Relaxed surfaces of FrLaF4 (Pnma)

Miller indices refer to the conventional cell with roughly a = 6.7 Å, b = 3.9 Å, c = 17.2 Å. A slab's termination, or an adsorbate's site, needn't be the most stable one. Unless it was free, the lattice is the bulk crystal's, which may come from another functional.

A (001) slab (16 F, 4 Fr and 4 La atoms), relaxed in r2SCAN:
24
Lattice="3.9037 0 0 0 6.7065 0 0 0 32.0443" pbc="T T F"
Fr 0.976 4.833 8.408
F 2.928 2.791 8.816
F 0.976 0.771 9.666
La 2.928 1.651 10.806
F 0.976 3.311 10.863
F 2.928 5.805 11.057
F 0.976 0.847 12.352
F 2.928 3.391 12.599
La 0.976 5.035 12.634
F 2.928 5.904 13.778
F 0.976 4.078 14.747
Fr 2.928 1.806 15.101
Fr 2.928 5.159 16.943
F 0.976 0.724 17.298
F 2.928 2.55 18.267
F 2.928 0.038 19.446
La 0.976 1.682 19.41
F 0.976 4.2 19.692
F 2.928 2.452 20.987
La 2.928 5.005 21.239
F 0.976 6.664 21.181
F 0.976 4.124 22.379
F 2.928 6.144 23.228
Fr 0.976 1.48 23.636

A (111) slab (64 F, 16 Fr and 16 La atoms), relaxed in r2SCAN with the first 36 atoms held:
96
Lattice="7.7599 0 0 1.9638 17.5095 0 0 0 30.0199" pbc="T T F"
Fr 7.661 5.78 12.634
F 1.426 1.345 12.668
Fr 8.888 14.507 12.774
F 4.722 6.031 13.241
La 3.889 8.196 13.172
La 4.9 16.947 13.189
La 6.787 1.212 13.52
La 7.799 9.964 13.537
F 6.966 12.128 13.468
Fr 2.799 3.652 13.935
F 2.501 16.814 14.042
Fr 4.026 12.38 14.075
F 2.159 6.819 14.177
F 7.62 3.19 14.403
F 5.399 9.764 14.376
F 7.08 16.967 14.486
F 2.219 9.455 14.73
F 5.057 2.107 14.971
F 4.667 15.402 15.049
F 7.505 8.054 15.29
F 2.643 0.543 15.534
F 4.324 7.745 15.644
F 2.104 14.32 15.617
F 7.565 10.691 15.843
Fr 5.697 5.13 15.945
F 7.222 0.695 15.978
Fr 6.924 13.857 16.085
La 1.925 7.546 16.483
La 2.937 16.297 16.5
F 2.758 5.381 16.552
La 4.823 0.562 16.831
La 5.835 9.313 16.848
F 5.002 11.478 16.778
Fr 0.836 3.002 17.246
Fr 2.063 11.729 17.386
F 8.298 16.164 17.352
F 0.545 3.694 8.86
F 3.771 9.356 8.913
F 7.228 15.884 8.916
F 7.105 0.953 9.048
Fr 1.694 6.539 8.95
F 8.091 9.352 8.998
Fr 2.49 15.112 9.137
F 3.554 1.97 9.28
F 3.598 12.158 9.53
F 6.66 6.913 9.636
F 8.73 12.637 9.814
La 5.821 8.978 10.028
La 5.049 0.254 10.087
Fr 5.023 4.47 10.099
La 1.19 2.036 10.227
La 2.031 10.653 10.232
Fr 6.004 13.343 10.49
F 4.516 17.45 10.599
F 4.142 7.434 10.873
F 2.137 3.964 11.111
F 7.242 10.519 11.167
F 6.969 2.665 11.525
F 8.964 17.407 11.476
F 4.206 10.087 11.57
F 6.583 16.07 11.741
F 1.675 8.722 11.966
F 4.016 15.032 12.225
F 4.556 1.235 12.287
F 6.311 8.352 12.326
F 1.756 11.377 12.492
F 7.968 6.132 17.528
F 3.413 9.157 17.694
F 5.168 16.274 17.733
F 5.707 2.477 17.795
F 8.049 8.788 18.054
F 3.14 1.439 18.279
F 5.517 7.422 18.45
F 0.76 0.103 18.544
F 2.754 14.844 18.495
F 2.481 6.99 18.852
F 7.587 13.546 18.909
F 5.581 10.076 19.147
F 5.207 0.06 19.421
Fr 3.72 4.167 19.53
La 7.693 6.857 19.788
La 8.534 15.473 19.793
Fr 4.7 13.04 19.921
La 4.675 17.256 19.933
La 3.903 8.532 19.992
F 0.994 4.873 20.206
F 3.064 10.596 20.384
F 6.126 5.351 20.49
F 6.17 15.54 20.74
Fr 7.234 2.398 20.883
F 1.633 8.158 21.022
F 2.618 16.556 20.972
F 2.496 1.626 21.104
F 5.953 8.154 21.107
Fr 8.03 10.97 21.07
F 9.179 13.815 21.16

A (100) slab (32 F, 8 Fr and 8 La atoms), relaxed in r2SCAN:
48
Lattice="3.9037 0 0 0 17.1813 0 0 0 30.0049" pbc="T T F"
F 2.928 8.137 8.674
F 0.976 15.021 9.075
F 0.976 0.436 9.41
F 0.976 5.555 9.397
Fr 2.928 3.313 9.781
Fr 0.976 11.965 9.774
La 0.976 7.703 10.071
La 2.928 16.166 10.077
F 2.928 9.512 10.898
F 2.928 13.972 10.905
F 2.928 6.717 11.03
F 2.928 0.764 11.703
F 0.976 16.145 11.697
F 0.976 2.915 12.194
F 0.976 8.105 12.537
F 0.976 10.819 12.493
La 0.976 0.886 13.316
Fr 2.928 5.124 13.34
Fr 0.976 13.727 13.29
La 2.928 9.574 13.36
F 2.928 2.066 14.14
F 2.928 16.537 14.164
F 2.928 11.66 14.405
F 2.928 7.686 15.007
F 0.976 9.496 14.998
F 0.976 5.521 15.599
F 0.976 0.644 15.841
F 0.976 15.115 15.864
La 0.976 7.607 16.645
Fr 2.928 3.454 16.715
Fr 0.976 12.058 16.665
La 2.928 16.296 16.689
F 2.928 6.362 17.512
F 2.928 9.077 17.467
F 2.928 14.266 17.811
F 2.928 1.037 18.308
F 0.976 16.418 18.302
F 0.976 10.465 18.975
F 0.976 3.21 19.099
F 0.976 7.669 19.107
La 0.976 1.015 19.928
La 2.928 9.478 19.934
Fr 2.928 5.216 20.231
Fr 0.976 13.868 20.224
F 2.928 11.627 20.608
F 2.928 16.745 20.595
F 2.928 2.161 20.93
F 0.976 9.044 21.331

A (211) slab (80 F, 20 Fr and 20 La atoms), relaxed in r2SCAN:
120
Lattice="10.2923 0 0 2.9612 17.3686 0 0 0 29.5034" pbc="T T F"
F 11.017 11.424 7.863
Fr 8.164 12.242 8.144
Fr 2.49 14.324 8.519
F 3.488 9.081 8.82
F 5.302 14.859 8.793
F 2.067 0.833 8.978
F 9.213 9.748 9.317
La 10.052 1.044 9.605
La 11.562 9.965 9.553
F 7.911 14.878 9.643
F 7.992 2.13 9.838
F 11.238 16.838 9.83
F 5.151 0.625 9.973
F 10.75 3.143 10.043
F 2.243 11.925 10.096
Fr 3.475 3.434 10.154
F 7.135 8.017 10.211
La 6.304 16.397 10.234
F 5.431 5.743 10.302
Fr 8.448 5.261 10.426
F 3.698 16.447 10.4
La 4.743 7.921 10.477
F 2.725 6.725 10.625
Fr 4.973 12.3 10.845
F 10.519 8.106 10.959
F 7.803 11.592 11.047
Fr 10.055 13.915 11.264
F 2.794 9.317 11.436
F 10.419 10.795 11.478
La 6.893 0.754 11.653
La 8.442 9.453 11.699
F 2.725 14.223 11.772
F 9.62 0.837 11.855
F 5.834 9.563 11.858
F 5.407 15.025 11.978
F 2.367 0.342 12.257
F 7.96 16.473 12.251
F 4.872 1.867 12.452
F 7.579 2.776 12.549
La 1.773 7.461 12.769
F 4.408 7.502 12.793
La 3.344 16.133 12.837
F 11.092 16.237 12.794
F 9.96 6.207 13.047
Fr 10.61 3.247 13.144
F 2.487 5.283 13.063
Fr 5.432 4.811 13.375
F 7.428 7.706 13.374
Fr 12.273 11.758 13.454
F 10.066 8.841 13.605
F 7.613 10.396 13.802
Fr 7.078 13.528 13.826
F 4.924 11.368 13.914
La 4.018 0.422 14.212
F 6.542 0.412 14.158
F 10.021 13.851 14.249
F 3.001 9.091 14.336
La 5.56 9.174 14.342
F 12.717 14.756 14.591
F 4.998 16.17 14.668
F 9.664 0.081 14.835
F 1.945 1.495 14.912
La 9.102 7.077 15.162
F 1.368 7.16 15.168
F 4.641 2.4 15.255
F 8.121 15.839 15.346
La 10.644 15.829 15.291
F 9.738 4.883 15.59
Fr 7.584 2.723 15.678
F 7.05 5.855 15.702
F 4.597 7.41 15.898
Fr 2.389 4.493 16.049
F 7.234 8.545 16.129
Fr 9.231 11.44 16.128
F 1.883 10.968 16.44
Fr 4.052 13.004 16.359
F 4.703 10.044 16.456
F 3.57 0.014 16.709
La 1.026 0.118 16.667
F 10.255 8.749 16.71
La 2.597 8.79 16.734
F 7.083 13.475 16.955
F 9.791 14.384 17.051
F 12.295 15.909 17.247
F 9.663 17.147 17.252
F 9.255 1.226 17.525
F 8.828 6.688 17.645
F 5.042 15.414 17.649
F 1.645 2.028 17.732
La 6.22 6.798 17.805
La 7.769 15.497 17.851
F 4.243 5.456 18.026
F 1.576 6.934 18.067
Fr 4.607 2.336 18.24
F 6.859 4.659 18.456
F 4.143 8.145 18.544
Fr 9.69 3.951 18.658
F 1.645 9.526 18.878
La 9.919 8.33 19.027
Fr 6.214 10.99 19.078
F 3.633 17.173 19.103
F 9.231 10.508 19.201
F 7.528 8.234 19.293
Fr 11.187 12.817 19.349
La 11.319 17.222 19.27
F 2.127 4.326 19.407
F 3.912 13.108 19.46
F 9.512 15.626 19.53
F 6.67 14.121 19.666
F 6.386 16.782 19.673
F 6.751 1.373 19.861
La 4.61 15.207 19.899
La 3.1 6.286 19.95
F 5.45 6.503 20.187
F 12.596 15.418 20.525
F 9.361 1.392 20.71
F 11.174 7.17 20.684
Fr 1.88 1.927 20.985
Fr 6.498 4.009 21.36
F 3.646 4.827 21.641

A (113) slab (64 F, 16 Fr and 16 La atoms), relaxed in r2SCAN with the first 36 atoms held:
96
Lattice="7.7599 0 0 -1.8685 19.9409 0 0 0 29.6535" pbc="T T F"
F 2.643 0.338 12.594
F 5.057 2.001 12.583
La 3.889 8.341 12.908
La -0.896 18.303 12.923
F 7.222 0.334 13.064
F 1.769 11.52 13.348
F 2.159 6.708 13.398
F 4.465 17.894 13.683
La 0.039 9.887 13.839
La 2.955 19.867 13.824
F -1.129 16.228 14.164
F 1.284 17.891 14.153
F 4.067 15.018 14.341
Fr 5.697 4.529 14.505
F -0.794 11.952 14.492
F 5.399 9.421 14.564
Fr 1.128 14.427 14.628
F 2.219 9.012 14.795
F -0.255 7.505 14.858
Fr 0.836 2.09 15.026
F 4.324 7.095 15.089
Fr 4.026 11.988 15.149
F 2.758 4.564 15.161
F 5.656 1.498 15.313
F 3.093 0.288 15.49
F -1.189 18.566 15.501
La 1.925 6.629 15.815
La 4.9 16.59 15.83
F 3.39 18.563 15.971
F 0.195 4.996 16.305
F -0.195 9.808 16.255
F 2.501 16.182 16.59
La 5.835 8.175 16.746
La 0.991 18.154 16.731
F 4.667 14.516 17.071
F -0.679 16.178 17.059
F 0.762 19.086 8.313
Fr 2.033 8.605 8.445
Fr 5.895 17.855 8.529
F 6.629 0.522 8.824
F 6.881 8.419 9.09
F 3.836 10.798 9.22
F 0.453 10.963 9.346
F 4.539 2.06 9.949
F 1.394 2.021 10.117
La 2.988 0.264 10.185
La 5.892 10.118 10.184
F 4.238 8.397 10.493
F 3.723 13.227 10.622
La 6.775 1.478 10.849
F -1.247 19.567 10.819
La 2.101 11.694 11
Fr -0.286 6.298 11.21
F 0.807 18.009 11.2
F 3.24 19.536 11.311
F 5.947 16.84 11.385
F 1.141 13.696 11.486
Fr 2.999 16.197 11.499
F -0.45 11.185 11.767
F -0.263 3.461 11.938
Fr 2.9 3.945 11.884
F 1.737 9.247 11.871
F 4.251 10.682 12.01
F 6.346 8.782 12.159
Fr 6.053 13.937 12.164
F 4.79 6.313 12.298
F 4.934 10.203 17.356
Fr 3.67 2.579 17.489
F 3.378 7.734 17.495
F 5.473 5.834 17.644
F 2.226 13.055 17.715
F 0.226 7.269 17.783
Fr -0.936 12.571 17.77
F 2.414 5.331 17.886
Fr 6.725 0.32 18.154
F 0.822 2.82 18.168
F 4.615 16.921 18.343
F 1.908 19.617 18.268
Fr 2.25 10.218 18.444
F -0.711 18.448 18.454
La -0.137 4.822 18.653
La 2.949 15.038 18.804
F 1.343 16.89 18.834
F 6.001 3.289 19.031
F 5.486 8.119 19.161
La 3.832 6.398 19.469
F 0.569 14.495 19.537
La -1.024 16.252 19.468
F 5.185 14.456 19.704
F 1.511 5.553 20.308
F 5.888 5.718 20.433
F 2.842 8.097 20.564
F 3.095 15.994 20.829
Fr 1.96 18.602 21.124
Fr -0.069 7.911 21.209
F -0.667 17.371 21.34

A (113) slab (96 F, 24 Fr and 24 La atoms), relaxed in r2SCAN with the first 36 atoms held:
144
Lattice="7.7599 0 0 -1.8685 19.9409 0 0 0 35.4673" pbc="T T F"
F 3.093 0.288 15.49
F -1.189 18.566 15.501
La 1.925 6.629 15.815
La 4.9 16.59 15.83
F 3.39 18.563 15.971
F 0.195 4.996 16.305
F -0.195 9.808 16.255
F 2.501 16.182 16.59
La 5.835 8.175 16.746
La 0.991 18.154 16.731
F 4.667 14.516 17.071
F -0.679 16.178 17.059
F 2.104 13.306 17.247
Fr 3.734 2.816 17.412
F 5.002 10.24 17.399
F 3.436 7.708 17.471
Fr -0.836 12.714 17.535
F 0.255 7.299 17.702
F 5.541 5.792 17.765
Fr 6.632 0.377 17.933
F 2.36 5.383 17.996
F 0.794 2.852 18.068
Fr 2.063 10.275 18.056
F 1.824 19.727 18.22
F 4.607 16.854 18.408
F -0.739 18.517 18.397
La -0.039 4.916 18.722
La 2.937 14.878 18.737
F 1.426 16.85 18.878
F 5.991 3.284 19.212
F 5.601 8.095 19.162
F 0.538 14.47 19.496
La -0.973 16.442 19.638
La 3.871 6.463 19.653
F 2.703 12.803 19.978
F 5.117 14.466 19.966
F 0.778 19.173 8.397
Fr 2.039 8.625 8.457
Fr 5.912 17.931 8.514
F 6.618 0.58 8.868
F 6.875 8.44 9.089
F 3.84 10.803 9.249
F 0.457 10.967 9.376
F 4.53 2.113 10.041
F 1.367 2.064 10.195
La 5.899 10.125 10.225
La 2.972 0.318 10.292
F 4.241 8.392 10.513
F 3.762 13.214 10.662
F -1.25 19.587 10.846
La 6.758 1.501 10.906
La 2.119 11.692 11.021
Fr -0.302 6.316 11.172
F 0.824 18.052 11.257
F 1.156 13.709 11.422
F 5.955 16.851 11.352
F 3.227 19.571 11.369
Fr 3.01 16.199 11.466
F -0.438 11.204 11.807
Fr 2.892 4.011 11.884
F 1.74 9.277 11.886
F -0.313 3.491 11.985
F 4.261 10.666 12.04
Fr 6.097 13.964 12.142
F 6.37 8.784 12.173
F 4.782 6.302 12.299
F 2.596 0.394 12.735
F 5.017 1.994 12.706
La 3.864 8.318 12.925
La -0.907 18.283 12.929
F 7.236 0.358 13.077
F 2.075 6.738 13.318
F 1.814 11.553 13.378
F 4.463 17.886 13.682
La 0.063 9.911 13.878
La 2.976 19.869 13.89
F -1.118 16.216 14.16
F 1.283 17.879 14.168
F 4.074 15.061 14.296
Fr 5.731 4.521 14.453
F 5.419 9.4 14.549
F -0.733 11.976 14.528
Fr 1.185 14.448 14.599
F 2.229 9.01 14.792
Fr 0.901 2.157 14.914
F -0.246 7.517 14.889
F 2.765 4.592 15.094
F 4.298 7.088 15.083
Fr 4.111 12.04 15.112
F 5.726 1.504 15.371
F 0.07 11.588 20.096
Fr 1.686 1.051 20.355
F 1.498 6.004 20.384
F 3.031 8.499 20.373
F 6.042 5.574 20.578
Fr 4.896 10.934 20.553
F 3.567 4.082 20.675
F 6.529 1.115 20.939
F 0.377 3.692 20.919
Fr 2.742 18.584 20.868
Fr 0.065 8.57 21.014
F -0.146 17.971 21.171
F 2.645 15.153 21.3
F 5.046 16.816 21.307
La 5.733 3.181 21.589
La 0.952 13.163 21.577
F -0.535 15.146 21.786
F 3.983 1.538 22.089
F 3.721 6.353 22.149
F 6.32 12.734 22.39
La 1.932 4.773 22.543
La 4.834 14.749 22.538
F 3.201 12.697 22.733
F 0.779 11.097 22.761
F 1.014 6.789 23.168
F 7.186 4.307 23.294
Fr 5.59 19.068 23.326
F 1.535 2.425 23.427
F 6.109 9.6 23.482
F 4.057 3.815 23.581
Fr 2.904 9.08 23.583
F 6.234 1.887 23.66
Fr 0.917 16.833 24.001
F 2.771 19.323 24.046
F 0.7 13.462 24.099
F 5.733 16.181 24.116
F 3.103 14.98 24.211
Fr 6.098 6.776 24.296
La 3.677 1.4 24.446
La -0.961 11.591 24.562
F 5.178 13.446 24.622
F 0.165 19.818 24.806
F 1.555 4.699 24.954
La -0.103 2.966 25.242
La 2.824 12.773 25.175
F 4.429 11.027 25.272
F 1.266 10.978 25.426
F 5.339 2.124 26.091
F 1.956 2.288 26.218
F 6.681 4.651 26.378
F -0.822 12.512 26.599
Fr 3.757 4.466 27.011
Fr 5.776 15.101 26.953
F 3.15 13.86 27.07

A (112) slab (64 F, 16 Fr and 16 La atoms), relaxed in r2SCAN with the first 34 atoms held:
96
Lattice="7.7599 0 0 -3.8323 18.4588 0 0 0 29.2101" pbc="T T F"
F 1.426 1.743 12.542
F -0.397 10.953 12.593
La -0.896 18.232 12.713
Fr -1.77 13.58 12.766
F 4.182 10.585 12.885
F 1.709 9.107 13.184
Fr -0.099 6.112 13.304
La 6.787 1.46 13.357
F -1.472 8.739 13.477
F -3.295 17.949 13.528
F 4.722 6.251 13.947
F 1.284 18.019 13.993
Fr 2.799 3.786 14.203
F 1.769 11.601 14.201
La 3.889 8.393 14.267
F -1.129 16.379 14.265
F -0.14 3.247 14.58
F 4.067 15.212 14.631
F 5.057 2.08 14.945
La 0.039 10.066 14.943
F 2.159 6.857 15.009
Fr 1.128 14.673 15.007
F 2.643 0.44 15.218
F -0.794 12.208 15.263
F 7.222 0.51 15.682
F 5.399 9.72 15.733
Fr 4.026 12.346 15.906
La -2.859 16.999 15.853
F 2.219 9.352 16.026
F -0.255 7.874 16.325
Fr 5.697 4.879 16.445
La 4.823 0.226 16.497
F 4.324 7.506 16.617
F 2.501 16.715 16.668
F 2.887 11.055 6.807
Fr 0.227 11.643 7.701
F -2.279 13.425 7.759
F 0.884 18.166 8.111
La 4.224 11.682 8.473
F 5.704 9.864 8.653
Fr -1.31 16.396 8.697
F 6.895 2.244 8.963
F 3.445 2.945 9.306
F 0.439 4.74 9.275
F 2.432 12.523 9.679
La 4.974 1.156 9.763
Fr 1.786 7.313 9.769
F 3.511 10.123 10.222
F 2.488 0.693 10.298
La 1.12 2.83 10.276
F 0.482 10.135 10.286
Fr 5.175 5.195 10.351
F -2.171 11.942 10.415
F -0.918 7.603 10.715
F 0.714 17.596 11.019
F 6.965 0.607 11.082
La -1.898 9.611 11.156
F 2.142 4.544 11.453
F -1.786 16.439 11.518
F 6.985 3.296 11.745
Fr 3.032 16.002 11.703
La 1.946 11.215 11.824
F 4.162 8.032 11.862
F 4.535 1.673 12.141
F 1.449 13.405 12.126
F 2.478 5.054 17.084
F -0.608 16.786 17.069
F -0.234 10.426 17.348
La 1.981 7.243 17.386
Fr 0.895 2.457 17.507
F -3.057 15.163 17.465
F 5.714 2.02 17.692
F 1.786 13.915 17.757
La 5.826 8.848 18.054
F -3.037 17.851 18.128
F 3.214 0.862 18.191
F 4.845 10.856 18.495
F 6.099 6.516 18.795
F 3.446 8.324 18.924
Fr -1.247 13.264 18.859
La 2.808 15.629 18.934
F 1.439 17.765 18.912
F 0.417 8.336 18.988
Fr 2.141 11.146 19.442
La -1.046 17.303 19.447
F 1.496 5.935 19.532
F 3.489 13.718 19.936
F 0.482 15.514 19.904
F -2.968 16.215 20.247
Fr 5.238 2.063 20.513
F -1.776 8.595 20.557
La -0.296 6.777 20.738
F 3.043 0.293 21.099
F 6.206 5.034 21.451
Fr 3.7 6.815 21.509
F 1.041 7.404 22.403

A (011) slab (48 F, 12 Fr and 12 La atoms), relaxed in r2SCAN:
72
Lattice="6.7065 0 0 0 17.6192 0 0 0 27.713" pbc="T T F"
Fr 4.589 6.208 7.913
Fr 5.47 15.017 7.913
F 5.097 3.359 8.407
F 4.963 12.168 8.407
F 6.564 0.005 8.863
F 6.645 8.23 8.86
F 3.496 8.814 8.863
F 3.415 17.04 8.86
La 4.759 1.409 9.487
La 5.3 10.218 9.487
F 2.407 1.726 9.69
F 0.946 10.535 9.69
F 2.585 6.441 10.044
F 0.769 15.251 10.044
La 1.731 8.494 10.661
La 1.623 17.303 10.661
F 6.587 1.419 11.117
F 3.473 10.228 11.117
F 5.889 8.734 11.294
F 4.171 17.544 11.294
F 4.295 2.699 11.478
Fr 1.548 3.903 11.498
F 5.765 11.509 11.478
Fr 1.805 12.713 11.498
Fr 4.905 5.78 12.145
Fr 5.154 14.589 12.145
F 0.929 6.903 12.318
F 2.425 15.713 12.318
F 3.302 8.188 12.669
F 0.051 16.998 12.669
F 2.456 0.859 13.143
F 0.897 9.668 13.143
La 5.025 1.144 13.239
La 5.035 9.954 13.239
F 6.092 3.21 13.593
F 3.968 12.02 13.593
F 2.739 5.599 14.12
F 0.615 14.409 14.12
La 1.672 7.666 14.474
La 1.681 16.475 14.474
F 5.809 7.951 14.57
F 4.25 16.761 14.57
F 6.655 0.622 15.044
F 3.404 9.431 15.044
F 4.282 1.907 15.395
F 5.778 10.716 15.395
Fr 1.552 3.03 15.568
Fr 1.801 11.84 15.568
Fr 4.902 4.906 16.215
F 0.942 6.111 16.235
Fr 5.158 13.716 16.215
F 2.411 14.92 16.235
F 2.536 0.075 16.419
F 0.818 8.885 16.419
F 3.234 7.391 16.596
F 0.119 16.2 16.596
La 5.084 0.316 17.052
La 4.976 9.126 17.052
F 5.938 2.368 17.669
F 4.122 11.178 17.669
F 5.76 7.084 18.023
F 4.299 15.894 18.023
La 1.406 7.401 18.226
La 1.947 16.211 18.226
F 3.292 0.58 18.853
F 3.211 8.805 18.85
F 0.062 9.389 18.853
F 0.143 17.615 18.85
F 1.743 5.451 19.306
F 1.61 14.261 19.306
Fr 1.236 2.602 19.8
Fr 2.117 11.411 19.8

A (102) slab (32 F, 8 Fr and 8 La atoms), relaxed in r2SCAN:
48
Lattice="3.9037 0 0 0 21.7969 0 0 0 26.6919" pbc="T T F"
F 0.976 20.609 8.642
F 2.928 8.43 8.739
Fr 0.976 15.504 8.701
Fr 2.928 4.92 8.788
F 0.976 2.965 9.522
F 0.976 18.285 9.767
F 2.928 10.793 9.864
La 2.928 20.106 9.974
La 0.976 9.086 10.073
F 0.976 12.927 10.053
F 2.928 0.687 10.273
F 0.976 6.798 10.349
F 2.928 14.855 10.704
F 0.976 21.003 11.291
La 0.976 1.756 11.465
F 2.928 3.199 11.459
F 2.928 8.65 11.494
La 2.928 12.568 11.468
F 0.976 10.885 11.888
F 2.928 18.942 11.975
Fr 0.976 16.624 12.378
Fr 2.928 5.793 12.631
F 0.976 13.622 12.732
F 2.928 1.028 13.076
F 0.976 3.099 13.616
F 2.928 12.302 13.96
Fr 0.976 20.131 14.061
Fr 2.928 9.299 14.314
F 0.976 6.982 14.717
F 2.928 15.039 14.804
F 0.976 0.928 15.233
La 2.928 2.371 15.227
La 0.976 13.356 15.224
F 0.976 17.274 15.198
F 2.928 4.921 15.401
F 0.976 11.069 15.988
F 2.928 19.125 16.343
F 0.976 3.44 16.419
F 2.928 12.997 16.639
La 2.928 16.838 16.619
La 0.976 5.818 16.718
F 0.976 15.13 16.828
F 2.928 7.639 16.925
F 2.928 1.162 17.17
Fr 0.976 21.004 17.904
Fr 2.928 10.42 17.99
F 0.976 17.494 17.953
F 2.928 5.314 18.05
